Relaxed structures from a DFT study of these cases:
- a 2-atom Ag cluster on bare wurtzite ZnO(10-10)
- a single Ag adatom on bare wurtzite ZnO(10-10)
- a 3-atom Ag cluster on bare wurtzite ZnO(10-10)
- a 4-atom Ag cluster on bare wurtzite ZnO(10-10)
- a 5-atom Ag cluster on bare wurtzite ZnO(10-10)
- a 6-atom Ag cluster on bare wurtzite ZnO(10-10)

They can include metastable forms and reference structures, such as a clean host or a free molecule. Learned potentials proposed many of the starting structures, and made any amorphous part.

A slab (Ag2O64Zn64), relaxed in r2SCAN+rVV10 with the first 64 atoms held:
130
Lattice="12.9027 0 0 0 10.3924 0 0 0 27.8" pbc="T T F"
O 1.607 1.972 2
O 4.833 1.972 2
O 8.059 1.972 2
O 11.284 1.972 2
O 1.607 7.168 2
O 4.833 7.168 2
O 8.059 7.168 2
O 11.284 7.168 2
Zn 1.607 0.163 2.344
Zn 4.833 0.163 2.344
Zn 8.059 0.163 2.344
Zn 11.284 0.163 2.344
Zn 1.607 5.359 2.344
Zn 4.833 5.359 2.344
Zn 8.059 5.359 2.344
Zn 11.284 5.359 2.344
Zn 3.22 2.578 2.815
Zn 6.446 2.578 2.815
Zn 9.671 2.578 2.815
Zn 12.897 2.578 2.815
Zn 3.22 7.774 2.815
Zn 6.446 7.774 2.815
Zn 9.671 7.774 2.815
Zn 12.897 7.774 2.815
O 3.22 4.541 2.964
O 6.446 4.541 2.964
O 9.671 4.541 2.964
O 12.897 4.541 2.964
O 3.22 9.737 2.964
O 6.446 9.737 2.964
O 9.671 9.737 2.964
O 12.897 9.737 2.964
O 3.22 1.941 4.765
O 6.446 1.941 4.765
O 9.671 1.941 4.765
O 12.897 1.941 4.765
O 3.22 7.137 4.765
O 6.446 7.137 4.765
O 9.671 7.137 4.765
O 12.897 7.137 4.765
Zn 3.22 5.179 4.878
Zn 6.446 5.179 4.878
Zn 9.671 5.179 4.878
Zn 12.897 5.179 4.878
Zn 3.22 10.376 4.878
Zn 6.446 10.376 4.878
Zn 9.671 10.376 4.878
Zn 12.897 10.376 4.878
Zn 1.607 2.556 5.675
Zn 4.833 2.556 5.675
Zn 8.059 2.556 5.675
Zn 11.284 2.556 5.675
Zn 1.607 7.752 5.675
Zn 4.833 7.752 5.675
Zn 8.059 7.752 5.675
Zn 11.284 7.752 5.675
O 1.607 4.53 5.758
O 4.833 4.53 5.758
O 8.059 4.53 5.758
O 11.284 4.53 5.758
O 1.607 9.726 5.758
O 4.833 9.726 5.758
O 8.059 9.726 5.758
O 11.284 9.726 5.758
O 1.618 7.126 7.544
O 11.265 7.127 7.537
O 1.623 1.934 7.556
O 4.83 1.927 7.563
O 8.06 1.932 7.563
O 11.267 1.935 7.557
Zn 1.617 5.159 7.632
Zn 4.83 5.157 7.648
Zn 8.071 5.162 7.648
Zn 11.272 5.164 7.627
O 4.824 7.133 7.574
O 8.08 7.136 7.578
Zn 8.054 10.343 7.646
Zn 1.633 10.354 7.629
Zn 11.26 10.353 7.632
Zn 4.823 10.339 7.651
Zn 12.897 2.54 8.422
Zn 6.445 2.581 8.438
Zn 6.452 7.768 8.445
Zn 12.887 7.813 8.382
Zn 3.225 2.576 8.454
Zn 9.665 2.583 8.452
O 12.891 4.499 8.502
Zn 3.201 7.769 8.477
Zn 9.702 7.774 8.502
O -0.001 9.77 8.509
O 3.216 4.536 8.573
O 6.452 4.541 8.556
O 9.685 4.545 8.59
O 3.213 9.731 8.585
O 6.44 9.729 8.556
O 9.666 9.737 8.562
O 12.87 7.135 10.197
O 0.003 1.929 10.347
O 3.201 1.916 10.372
O 6.444 1.938 10.354
O 9.678 1.942 10.368
Zn 0.005 5.194 10.355
O 3.19 7.144 10.393
O 6.451 7.138 10.37
O 9.726 7.158 10.413
Zn 12.899 10.333 10.434
Zn 3.209 5.179 10.523
Zn 6.452 5.171 10.509
Zn 9.692 5.199 10.526
Zn 3.174 10.33 10.543
Zn 9.686 10.346 10.51
Zn 6.435 10.36 10.504
Zn 4.822 2.74 10.965
Zn 11.296 2.728 10.983
Zn 1.603 2.773 10.965
Zn 8.056 2.756 10.969
Zn 4.825 7.947 10.977
Zn 8.082 7.948 10.98
Zn 1.529 7.821 11.117
O 1.56 4.584 11.325
O 4.829 4.552 11.311
O 8.078 4.566 11.324
Zn 11.346 7.869 11.285
O 4.818 9.76 11.327
O 8.055 9.764 11.314
O 11.306 9.769 11.315
O 11.333 4.552 11.381
O 1.56 9.708 11.382
Ag 12.222 6.04 12.934
Ag 0.115 8.528 13.211

A slab (Ag2O64Zn64), relaxed in r2SCAN+rVV10 with the first 64 atoms held:
130
Lattice="12.9027 0 0 0 10.3924 0 0 0 27.8" pbc="T T F"
O 1.607 1.972 2
O 4.833 1.972 2
O 8.059 1.972 2
O 11.284 1.972 2
O 1.607 7.168 2
O 4.833 7.168 2
O 8.059 7.168 2
O 11.284 7.168 2
Zn 1.607 0.163 2.344
Zn 4.833 0.163 2.344
Zn 8.059 0.163 2.344
Zn 11.284 0.163 2.344
Zn 1.607 5.359 2.344
Zn 4.833 5.359 2.344
Zn 8.059 5.359 2.344
Zn 11.284 5.359 2.344
Zn 3.22 2.578 2.815
Zn 6.446 2.578 2.815
Zn 9.671 2.578 2.815
Zn 12.897 2.578 2.815
Zn 3.22 7.774 2.815
Zn 6.446 7.774 2.815
Zn 9.671 7.774 2.815
Zn 12.897 7.774 2.815
O 3.22 4.541 2.964
O 6.446 4.541 2.964
O 9.671 4.541 2.964
O 12.897 4.541 2.964
O 3.22 9.737 2.964
O 6.446 9.737 2.964
O 9.671 9.737 2.964
O 12.897 9.737 2.964
O 3.22 1.941 4.765
O 6.446 1.941 4.765
O 9.671 1.941 4.765
O 12.897 1.941 4.765
O 3.22 7.137 4.765
O 6.446 7.137 4.765
O 9.671 7.137 4.765
O 12.897 7.137 4.765
Zn 3.22 5.179 4.878
Zn 6.446 5.179 4.878
Zn 9.671 5.179 4.878
Zn 12.897 5.179 4.878
Zn 3.22 10.376 4.878
Zn 6.446 10.376 4.878
Zn 9.671 10.376 4.878
Zn 12.897 10.376 4.878
Zn 1.607 2.556 5.675
Zn 4.833 2.556 5.675
Zn 8.059 2.556 5.675
Zn 11.284 2.556 5.675
Zn 1.607 7.752 5.675
Zn 4.833 7.752 5.675
Zn 8.059 7.752 5.675
Zn 11.284 7.752 5.675
O 1.607 4.53 5.758
O 4.833 4.53 5.758
O 8.059 4.53 5.758
O 11.284 4.53 5.758
O 1.607 9.726 5.758
O 4.833 9.726 5.758
O 8.059 9.726 5.758
O 11.284 9.726 5.758
O 4.814 1.93 7.537
O 8.07 1.929 7.543
O 1.629 1.939 7.577
O 11.274 1.937 7.574
Zn 1.603 5.146 7.647
Zn 4.808 5.157 7.633
Zn 8.086 5.157 7.629
O 1.609 7.128 7.563
O 4.816 7.13 7.556
O 8.076 7.129 7.556
O 11.283 7.123 7.563
Zn 1.621 10.358 7.649
Zn 4.822 10.36 7.628
Zn 8.069 10.355 7.632
Zn 11.282 10.354 7.648
Zn 11.275 5.143 7.651
Zn 0.001 2.572 8.447
Zn 6.436 2.616 8.381
Zn 6.446 7.734 8.421
Zn 12.897 7.778 8.438
Zn 3.251 2.576 8.503
Zn 9.651 2.572 8.48
O 6.45 4.573 8.506
Zn 3.215 7.779 8.452
Zn 9.678 7.772 8.454
O 6.441 9.693 8.501
O 3.214 4.539 8.562
O 9.666 4.534 8.583
O 12.891 4.533 8.557
O 0.001 9.738 8.556
O 3.235 9.741 8.591
O 9.668 9.733 8.573
O 6.419 1.937 10.195
O 6.455 7.122 10.345
O -0.001 1.943 10.372
O 9.639 1.948 10.396
O 3.275 1.96 10.414
Zn 6.447 5.133 10.43
O 3.228 7.136 10.369
O 9.655 7.112 10.371
O 12.897 7.134 10.354
Zn 6.457 10.388 10.354
Zn 3.245 0.001 10.529
Zn 3.235 5.148 10.511
Zn 9.626 5.133 10.541
Zn 12.886 5.163 10.505
Zn 0.002 10.368 10.51
Zn 9.661 10.376 10.523
Zn 1.631 2.752 10.982
Zn 11.275 2.751 10.979
Zn 4.847 7.92 10.984
Zn 11.275 7.938 10.965
Zn 1.606 7.952 10.969
Zn 8.056 7.965 10.963
Zn 7.976 2.62 11.131
Zn 4.897 2.667 11.287
O 1.603 4.569 11.315
O 4.855 4.569 11.315
O 11.27 4.564 11.327
O 11.281 9.75 11.312
O 1.628 9.762 11.324
O 8.011 9.777 11.324
O 8.011 4.512 11.376
O 4.886 9.745 11.382
Ag 5.798 0.843 12.93
Ag 6.563 3.342 13.212

A slab (Ag2O64Zn64), relaxed in PBEsol with the first 64 atoms held:
130
Lattice="12.9027 0 0 0 10.3924 0 0 0 27.8" pbc="T T F"
O 1.607 1.972 2
O 4.833 1.972 2
O 8.059 1.972 2
O 11.284 1.972 2
O 1.607 7.168 2
O 4.833 7.168 2
O 8.059 7.168 2
O 11.284 7.168 2
Zn 1.607 0.163 2.344
Zn 4.833 0.163 2.344
Zn 8.059 0.163 2.344
Zn 11.284 0.163 2.344
Zn 1.607 5.359 2.344
Zn 4.833 5.359 2.344
Zn 8.059 5.359 2.344
Zn 11.284 5.359 2.344
Zn 3.22 2.578 2.815
Zn 6.446 2.578 2.815
Zn 9.671 2.578 2.815
Zn 12.897 2.578 2.815
Zn 3.22 7.774 2.815
Zn 6.446 7.774 2.815
Zn 9.671 7.774 2.815
Zn 12.897 7.774 2.815
O 3.22 4.541 2.964
O 6.446 4.541 2.964
O 9.671 4.541 2.964
O 12.897 4.541 2.964
O 3.22 9.737 2.964
O 6.446 9.737 2.964
O 9.671 9.737 2.964
O 12.897 9.737 2.964
O 3.22 1.941 4.765
O 6.446 1.941 4.765
O 9.671 1.941 4.765
O 12.897 1.941 4.765
O 3.22 7.137 4.765
O 6.446 7.137 4.765
O 9.671 7.137 4.765
O 12.897 7.137 4.765
Zn 3.22 5.179 4.878
Zn 6.446 5.179 4.878
Zn 9.671 5.179 4.878
Zn 12.897 5.179 4.878
Zn 3.22 10.376 4.878
Zn 6.446 10.376 4.878
Zn 9.671 10.376 4.878
Zn 12.897 10.376 4.878
Zn 1.607 2.556 5.675
Zn 4.833 2.556 5.675
Zn 8.059 2.556 5.675
Zn 11.284 2.556 5.675
Zn 1.607 7.752 5.675
Zn 4.833 7.752 5.675
Zn 8.059 7.752 5.675
Zn 11.284 7.752 5.675
O 1.607 4.53 5.758
O 4.833 4.53 5.758
O 8.059 4.53 5.758
O 11.284 4.53 5.758
O 1.607 9.726 5.758
O 4.833 9.726 5.758
O 8.059 9.726 5.758
O 11.284 9.726 5.758
O 1.619 7.125 7.546
O 11.264 7.128 7.541
O 1.622 1.934 7.56
O 4.831 1.926 7.567
O 8.061 1.932 7.567
O 11.268 1.935 7.561
Zn 1.617 5.157 7.638
Zn 11.273 5.163 7.633
O 4.824 7.133 7.577
O 8.08 7.135 7.581
Zn 1.632 10.352 7.635
Zn 11.261 10.352 7.638
Zn 4.831 5.156 7.653
Zn 8.072 5.16 7.654
Zn 4.822 10.338 7.656
Zn 8.055 10.342 7.651
Zn 12.896 2.541 8.435
Zn 6.445 2.581 8.447
Zn 12.887 7.811 8.389
Zn 3.225 2.575 8.463
Zn 9.667 2.582 8.463
O 12.891 4.502 8.517
Zn 3.202 7.769 8.486
Zn 6.452 7.768 8.453
Zn 9.701 7.775 8.511
O 12.901 9.769 8.523
O 3.216 4.537 8.582
O 6.452 4.542 8.567
O 9.686 4.546 8.602
O 3.212 9.732 8.598
O 6.44 9.731 8.567
O 9.666 9.739 8.574
O 12.872 7.133 10.206
O 0.002 1.924 10.363
O 3.204 1.911 10.385
O 6.444 1.935 10.367
O 9.68 1.941 10.386
Zn 0.01 5.192 10.377
O 3.19 7.141 10.406
O 6.451 7.136 10.382
O 9.724 7.157 10.427
Zn 3.211 5.177 10.539
Zn 6.453 5.17 10.527
Zn 9.689 5.199 10.543
Zn 9.684 10.345 10.53
Zn 12.894 10.326 10.453
Zn 6.433 10.359 10.522
Zn 3.175 10.327 10.564
Zn 11.299 2.739 10.99
Zn 1.605 2.779 10.962
Zn 4.822 2.755 10.96
Zn 8.055 2.769 10.965
Zn 4.825 7.96 10.972
Zn 8.08 7.963 10.974
Zn 1.529 7.83 11.124
O 4.83 4.56 11.339
Zn 11.348 7.871 11.294
O 8.053 9.773 11.34
O 11.302 9.771 11.343
O 1.564 4.584 11.35
O 8.077 4.572 11.352
O 11.331 4.561 11.414
O 1.557 9.716 11.41
O 4.819 9.765 11.355
Ag 12.207 6.04 12.935
Ag 0.126 8.503 13.219

A slab (Ag2O64Zn64), relaxed in rev-vdW-DF2 with the first 64 atoms held:
130
Lattice="12.9027 0 0 0 10.3924 0 0 0 27.8" pbc="T T F"
O 1.607 1.972 2
O 4.833 1.972 2
O 8.059 1.972 2
O 11.284 1.972 2
O 1.607 7.168 2
O 4.833 7.168 2
O 8.059 7.168 2
O 11.284 7.168 2
Zn 1.607 0.163 2.344
Zn 4.833 0.163 2.344
Zn 8.059 0.163 2.344
Zn 11.284 0.163 2.344
Zn 1.607 5.359 2.344
Zn 4.833 5.359 2.344
Zn 8.059 5.359 2.344
Zn 11.284 5.359 2.344
Zn 3.22 2.578 2.815
Zn 6.446 2.578 2.815
Zn 9.671 2.578 2.815
Zn 12.897 2.578 2.815
Zn 3.22 7.774 2.815
Zn 6.446 7.774 2.815
Zn 9.671 7.774 2.815
Zn 12.897 7.774 2.815
O 3.22 4.541 2.964
O 6.446 4.541 2.964
O 9.671 4.541 2.964
O 12.897 4.541 2.964
O 3.22 9.737 2.964
O 6.446 9.737 2.964
O 9.671 9.737 2.964
O 12.897 9.737 2.964
O 3.22 1.941 4.765
O 6.446 1.941 4.765
O 9.671 1.941 4.765
O 12.897 1.941 4.765
O 3.22 7.137 4.765
O 6.446 7.137 4.765
O 9.671 7.137 4.765
O 12.897 7.137 4.765
Zn 3.22 5.179 4.878
Zn 6.446 5.179 4.878
Zn 9.671 5.179 4.878
Zn 12.897 5.179 4.878
Zn 3.22 10.376 4.878
Zn 6.446 10.376 4.878
Zn 9.671 10.376 4.878
Zn 12.897 10.376 4.878
Zn 1.607 2.556 5.675
Zn 4.833 2.556 5.675
Zn 8.059 2.556 5.675
Zn 11.284 2.556 5.675
Zn 1.607 7.752 5.675
Zn 4.833 7.752 5.675
Zn 8.059 7.752 5.675
Zn 11.284 7.752 5.675
O 1.607 4.53 5.758
O 4.833 4.53 5.758
O 8.059 4.53 5.758
O 11.284 4.53 5.758
O 1.607 9.726 5.758
O 4.833 9.726 5.758
O 8.059 9.726 5.758
O 11.284 9.726 5.758
O 1.622 1.934 7.581
O 4.831 1.929 7.588
O 8.059 1.934 7.588
O 11.268 1.935 7.582
O 1.617 7.128 7.571
O 4.825 7.135 7.599
O 8.08 7.137 7.603
O 11.266 7.129 7.566
Zn 1.619 5.149 7.661
Zn 4.831 5.147 7.678
Zn 8.069 5.152 7.678
Zn 11.271 5.153 7.657
Zn 1.632 10.341 7.659
Zn 4.824 10.33 7.681
Zn 8.055 10.333 7.676
Zn 11.261 10.341 7.662
Zn 12.897 2.529 8.49
Zn 3.225 2.563 8.522
Zn 6.445 2.568 8.506
Zn 9.666 2.569 8.519
Zn 3.202 7.757 8.543
Zn 6.452 7.756 8.513
Zn 12.887 7.79 8.462
O 3.216 4.538 8.642
O 6.451 4.542 8.628
O 12.891 4.503 8.572
Zn 9.701 7.76 8.569
O 6.44 9.732 8.627
O 9.666 9.737 8.631
O 12.901 9.764 8.579
O 9.684 4.546 8.658
O 3.214 9.733 8.654
O 12.869 7.13 10.306
O 0.004 1.919 10.43
O 6.444 1.933 10.442
O 3.204 1.911 10.459
O 9.676 1.935 10.455
Zn 0.005 5.176 10.452
O 3.19 7.138 10.479
O 6.452 7.133 10.458
O 9.728 7.151 10.502
Zn 12.896 10.309 10.524
Zn 3.209 5.164 10.618
Zn 6.452 5.157 10.606
Zn 9.688 5.183 10.616
Zn 3.177 10.317 10.64
Zn 6.435 10.345 10.6
Zn 9.685 10.329 10.605
Zn 4.823 2.731 11.111
Zn 8.055 2.743 11.115
Zn 11.299 2.701 11.127
Zn 1.602 2.753 11.108
Zn 4.825 7.935 11.122
Zn 8.083 7.937 11.124
Zn 1.532 7.815 11.255
Zn 11.347 7.859 11.422
O 11.331 4.544 11.517
O 1.558 4.579 11.464
O 4.829 4.555 11.459
O 8.077 4.566 11.471
O 1.559 9.713 11.517
O 4.82 9.76 11.473
O 8.054 9.765 11.46
O 11.306 9.77 11.455
Ag 12.186 5.999 13.11
Ag 0.133 8.485 13.414

A slab (Ag3O64Zn64), relaxed in r2SCAN+rVV10 with the first 64 atoms held:
131
Lattice="12.9027 0 0 0 10.3924 0 0 0 27.8" pbc="T T F"
O 1.607 1.972 2
O 4.833 1.972 2
O 8.059 1.972 2
O 11.284 1.972 2
O 1.607 7.168 2
O 4.833 7.168 2
O 8.059 7.168 2
O 11.284 7.168 2
Zn 1.607 0.163 2.344
Zn 4.833 0.163 2.344
Zn 8.059 0.163 2.344
Zn 11.284 0.163 2.344
Zn 1.607 5.359 2.344
Zn 4.833 5.359 2.344
Zn 8.059 5.359 2.344
Zn 11.284 5.359 2.344
Zn 3.22 2.578 2.815
Zn 6.446 2.578 2.815
Zn 9.671 2.578 2.815
Zn 12.897 2.578 2.815
Zn 3.22 7.774 2.815
Zn 6.446 7.774 2.815
Zn 9.671 7.774 2.815
Zn 12.897 7.774 2.815
O 3.22 4.541 2.964
O 6.446 4.541 2.964
O 9.671 4.541 2.964
O 12.897 4.541 2.964
O 3.22 9.737 2.964
O 6.446 9.737 2.964
O 9.671 9.737 2.964
O 12.897 9.737 2.964
O 3.22 1.941 4.765
O 6.446 1.941 4.765
O 9.671 1.941 4.765
O 12.897 1.941 4.765
O 3.22 7.137 4.765
O 6.446 7.137 4.765
O 9.671 7.137 4.765
O 12.897 7.137 4.765
Zn 3.22 5.179 4.878
Zn 6.446 5.179 4.878
Zn 9.671 5.179 4.878
Zn 12.897 5.179 4.878
Zn 3.22 10.376 4.878
Zn 6.446 10.376 4.878
Zn 9.671 10.376 4.878
Zn 12.897 10.376 4.878
Zn 1.607 2.556 5.675
Zn 4.833 2.556 5.675
Zn 8.059 2.556 5.675
Zn 11.284 2.556 5.675
Zn 1.607 7.752 5.675
Zn 4.833 7.752 5.675
Zn 8.059 7.752 5.675
Zn 11.284 7.752 5.675
O 1.607 4.53 5.758
O 4.833 4.53 5.758
O 8.059 4.53 5.758
O 11.284 4.53 5.758
O 1.607 9.726 5.758
O 4.833 9.726 5.758
O 8.059 9.726 5.758
O 11.284 9.726 5.758
O 1.615 1.938 7.569
O 4.832 1.93 7.569
O 8.06 1.935 7.571
O 11.28 1.942 7.568
Zn 1.624 5.157 7.628
Zn 4.832 5.15 7.646
Zn 8.052 5.153 7.637
Zn 11.276 5.167 7.621
O 1.619 7.13 7.556
O 4.827 7.128 7.57
O 8.05 7.128 7.562
O 11.276 7.14 7.561
Zn 4.831 10.343 7.648
Zn 1.629 10.357 7.63
Zn 8.051 10.351 7.641
Zn 11.275 10.364 7.624
Zn 6.443 2.582 8.448
Zn 12.9 2.572 8.435
Zn 0.002 7.81 8.388
Zn 9.658 7.803 8.417
Zn 3.227 2.583 8.455
Zn 9.668 2.575 8.453
O 12.892 4.534 8.533
Zn 3.22 7.777 8.459
Zn 6.439 7.773 8.451
O 3.216 4.543 8.585
O 6.448 4.543 8.578
O 9.678 4.539 8.568
O 3.216 9.738 8.591
O 6.448 9.734 8.577
O 9.679 9.761 8.588
O 12.897 9.767 8.553
O 0.016 7.163 10.279
O 9.635 7.161 10.327
Zn 0.02 0.019 10.446
O 3.212 1.948 10.381
O 6.447 1.95 10.372
O 9.694 1.976 10.399
O 12.889 1.989 10.383
Zn 0.052 5.204 10.394
O 6.439 7.148 10.378
O 3.203 7.156 10.386
Zn 9.669 0.003 10.509
Zn 3.217 5.191 10.531
Zn 6.445 5.182 10.526
Zn 9.625 5.202 10.457
Zn 3.203 10.373 10.54
Zn 6.443 10.377 10.521
Zn 1.621 2.786 11.003
Zn 4.832 2.764 10.991
Zn 8.049 2.765 11.002
Zn 11.29 2.813 11.006
Zn 11.274 7.879 10.966
Zn 1.592 7.973 11.015
Zn 4.825 7.967 10.994
Zn 8.039 7.986 10.994
O 1.58 4.599 11.367
O 4.829 4.574 11.351
O 8.07 4.578 11.363
O 11.301 4.658 11.366
O 1.569 9.788 11.389
O 4.828 9.778 11.353
O 8.073 9.795 11.362
O 11.318 9.768 11.355
Ag 11.674 6.094 12.985
Ag 11.912 8.832 13.281
Ag 12.294 7.224 15.292

A slab (Ag3O64Zn64, net moment 1 μB), relaxed in r2SCAN+rVV10 with the first 64 atoms held:
131
Lattice="12.9027 0 0 0 10.3924 0 0 0 27.8" pbc="T T F"
O 1.607 1.972 2
O 4.833 1.972 2
O 8.059 1.972 2
O 11.284 1.972 2
O 1.607 7.168 2
O 4.833 7.168 2
O 8.059 7.168 2
O 11.284 7.168 2
Zn 1.607 0.163 2.344
Zn 4.833 0.163 2.344
Zn 8.059 0.163 2.344
Zn 11.284 0.163 2.344
Zn 1.607 5.359 2.344
Zn 4.833 5.359 2.344
Zn 8.059 5.359 2.344
Zn 11.284 5.359 2.344
Zn 3.22 2.578 2.815
Zn 6.446 2.578 2.815
Zn 9.671 2.578 2.815
Zn 12.897 2.578 2.815
Zn 3.22 7.774 2.815
Zn 6.446 7.774 2.815
Zn 9.671 7.774 2.815
Zn 12.897 7.774 2.815
O 3.22 4.541 2.964
O 6.446 4.541 2.964
O 9.671 4.541 2.964
O 12.897 4.541 2.964
O 3.22 9.737 2.964
O 6.446 9.737 2.964
O 9.671 9.737 2.964
O 12.897 9.737 2.964
O 3.22 1.941 4.765
O 6.446 1.941 4.765
O 9.671 1.941 4.765
O 12.897 1.941 4.765
O 3.22 7.137 4.765
O 6.446 7.137 4.765
O 9.671 7.137 4.765
O 12.897 7.137 4.765
Zn 3.22 5.179 4.878
Zn 6.446 5.179 4.878
Zn 9.671 5.179 4.878
Zn 12.897 5.179 4.878
Zn 3.22 10.376 4.878
Zn 6.446 10.376 4.878
Zn 9.671 10.376 4.878
Zn 12.897 10.376 4.878
Zn 1.607 2.556 5.675
Zn 4.833 2.556 5.675
Zn 8.059 2.556 5.675
Zn 11.284 2.556 5.675
Zn 1.607 7.752 5.675
Zn 4.833 7.752 5.675
Zn 8.059 7.752 5.675
Zn 11.284 7.752 5.675
O 1.607 4.53 5.758
O 4.833 4.53 5.758
O 8.059 4.53 5.758
O 11.284 4.53 5.758
O 1.607 9.726 5.758
O 4.833 9.726 5.758
O 8.059 9.726 5.758
O 11.284 9.726 5.758
O 4.836 1.933 7.548
O 8.057 1.933 7.548
O 1.618 1.937 7.57
O 11.272 1.937 7.57
Zn 1.604 5.144 7.646
Zn 11.287 5.145 7.646
Zn 4.817 5.157 7.631
Zn 8.075 5.156 7.632
O 1.603 7.125 7.56
O 4.825 7.135 7.56
O 8.067 7.135 7.56
O 11.288 7.126 7.56
Zn 1.608 10.357 7.645
Zn 4.832 10.362 7.633
Zn 8.06 10.363 7.632
Zn 11.283 10.357 7.645
Zn 3.211 7.768 8.443
Zn 6.446 7.759 8.427
Zn 9.681 7.769 8.443
Zn 12.897 7.777 8.444
Zn 3.246 2.583 8.469
Zn 6.447 2.601 8.451
Zn 9.645 2.583 8.471
Zn 12.896 2.569 8.454
O 6.446 4.562 8.514
O 3.22 4.543 8.562
O 9.672 4.544 8.562
O 12.897 4.53 8.56
O 3.228 9.73 8.567
O 6.446 9.719 8.552
O 9.662 9.73 8.568
O 12.896 9.737 8.569
O 6.45 1.968 10.293
O 6.445 7.122 10.344
Zn 6.445 0.025 10.422
O 12.895 1.941 10.377
O 3.25 1.953 10.363
O 9.64 1.954 10.366
Zn 6.445 5.121 10.439
O 3.211 7.118 10.358
O 9.681 7.122 10.358
O 12.898 7.133 10.359
Zn 3.237 5.131 10.514
Zn 9.656 5.136 10.513
Zn 12.898 5.159 10.51
Zn 3.21 10.39 10.481
Zn 9.679 10.391 10.481
Zn 12.896 10.371 10.526
Zn 1.625 2.741 10.993
Zn 11.264 2.744 10.995
Zn 1.605 7.946 10.98
Zn 4.828 7.891 10.968
Zn 8.062 7.889 10.972
Zn 11.289 7.947 10.98
Zn 4.852 2.673 11.263
Zn 8.043 2.683 11.273
O 1.61 4.559 11.328
O 4.86 4.565 11.341
O 8.033 4.574 11.341
O 11.282 4.562 11.328
O 4.847 9.72 11.343
O 8.044 9.718 11.346
O 1.621 9.757 11.337
O 11.268 9.758 11.338
Ag 5.026 0.823 13.07
Ag 7.839 0.821 13.061
Ag 6.444 3.084 13.378

A slab (Ag3O64Zn64, net moment 1 μB), relaxed in r2SCAN+rVV10 with the first 64 atoms held:
131
Lattice="12.9027 0 0 0 10.3924 0 0 0 27.8" pbc="T T F"
O 1.607 1.972 2
O 4.833 1.972 2
O 8.059 1.972 2
O 11.284 1.972 2
O 1.607 7.168 2
O 4.833 7.168 2
O 8.059 7.168 2
O 11.284 7.168 2
Zn 1.607 0.163 2.344
Zn 4.833 0.163 2.344
Zn 8.059 0.163 2.344
Zn 11.284 0.163 2.344
Zn 1.607 5.359 2.344
Zn 4.833 5.359 2.344
Zn 8.059 5.359 2.344
Zn 11.284 5.359 2.344
Zn 3.22 2.578 2.815
Zn 6.446 2.578 2.815
Zn 9.671 2.578 2.815
Zn 12.897 2.578 2.815
Zn 3.22 7.774 2.815
Zn 6.446 7.774 2.815
Zn 9.671 7.774 2.815
Zn 12.897 7.774 2.815
O 3.22 4.541 2.964
O 6.446 4.541 2.964
O 9.671 4.541 2.964
O 12.897 4.541 2.964
O 3.22 9.737 2.964
O 6.446 9.737 2.964
O 9.671 9.737 2.964
O 12.897 9.737 2.964
O 3.22 1.941 4.765
O 6.446 1.941 4.765
O 9.671 1.941 4.765
O 12.897 1.941 4.765
O 3.22 7.137 4.765
O 6.446 7.137 4.765
O 9.671 7.137 4.765
O 12.897 7.137 4.765
Zn 3.22 5.179 4.878
Zn 6.446 5.179 4.878
Zn 9.671 5.179 4.878
Zn 12.897 5.179 4.878
Zn 3.22 10.376 4.878
Zn 6.446 10.376 4.878
Zn 9.671 10.376 4.878
Zn 12.897 10.376 4.878
Zn 1.607 2.556 5.675
Zn 4.833 2.556 5.675
Zn 8.059 2.556 5.675
Zn 11.284 2.556 5.675
Zn 1.607 7.752 5.675
Zn 4.833 7.752 5.675
Zn 8.059 7.752 5.675
Zn 11.284 7.752 5.675
O 1.607 4.53 5.758
O 4.833 4.53 5.758
O 8.059 4.53 5.758
O 11.284 4.53 5.758
O 1.607 9.726 5.758
O 4.833 9.726 5.758
O 8.059 9.726 5.758
O 11.284 9.726 5.758
O 8.059 1.931 7.546
O 11.283 1.931 7.546
O 1.598 1.935 7.569
O 4.843 1.934 7.569
Zn 1.61 5.142 7.647
Zn 4.83 5.143 7.647
Zn 8.042 5.156 7.631
Zn 11.3 5.157 7.631
O 1.611 7.123 7.56
O 4.83 7.123 7.561
O 8.051 7.133 7.559
O 11.291 7.133 7.56
Zn 1.606 10.354 7.645
Zn 4.835 10.354 7.645
Zn 8.057 10.36 7.632
Zn 11.285 10.36 7.632
Zn 9.671 2.6 8.441
Zn 0.003 7.765 8.444
Zn 3.22 7.774 8.443
Zn 6.437 7.765 8.444
Zn 9.671 7.757 8.428
Zn 3.22 2.566 8.455
Zn 6.469 2.582 8.465
Zn 12.874 2.581 8.465
O 9.671 4.562 8.514
O 3.22 4.528 8.561
O 6.447 4.543 8.564
O 12.895 4.543 8.564
O 3.22 9.735 8.569
O 6.456 9.727 8.568
O 9.671 9.717 8.553
O 12.887 9.727 8.567
O 9.671 1.963 10.281
O 9.67 7.122 10.347
Zn 9.672 0.021 10.423
O 3.221 1.935 10.378
O 6.472 1.948 10.359
O 12.871 1.948 10.358
Zn 9.671 5.123 10.435
O -0.001 7.115 10.36
O 3.22 7.126 10.358
O 6.442 7.116 10.361
Zn 6.467 5.131 10.518
Zn 12.876 5.13 10.518
Zn 3.219 5.154 10.509
Zn 0.005 10.385 10.48
Zn 3.221 10.364 10.524
Zn 6.436 10.385 10.482
Zn 1.591 2.74 10.993
Zn 4.851 2.742 10.993
Zn 1.61 7.942 10.976
Zn 4.83 7.94 10.975
Zn 8.055 7.9 10.971
Zn 11.288 7.898 10.968
Zn 8.071 2.671 11.244
Zn 11.271 2.671 11.244
O 1.602 4.557 11.328
O 4.837 4.559 11.328
O 8.091 4.562 11.348
O 11.252 4.562 11.346
O 1.592 9.752 11.336
O 4.849 9.75 11.337
O 8.074 9.727 11.353
O 11.27 9.725 11.351
Ag 8.267 0.848 13.078
Ag 11.067 0.842 13.072
Ag 9.674 3.13 13.327
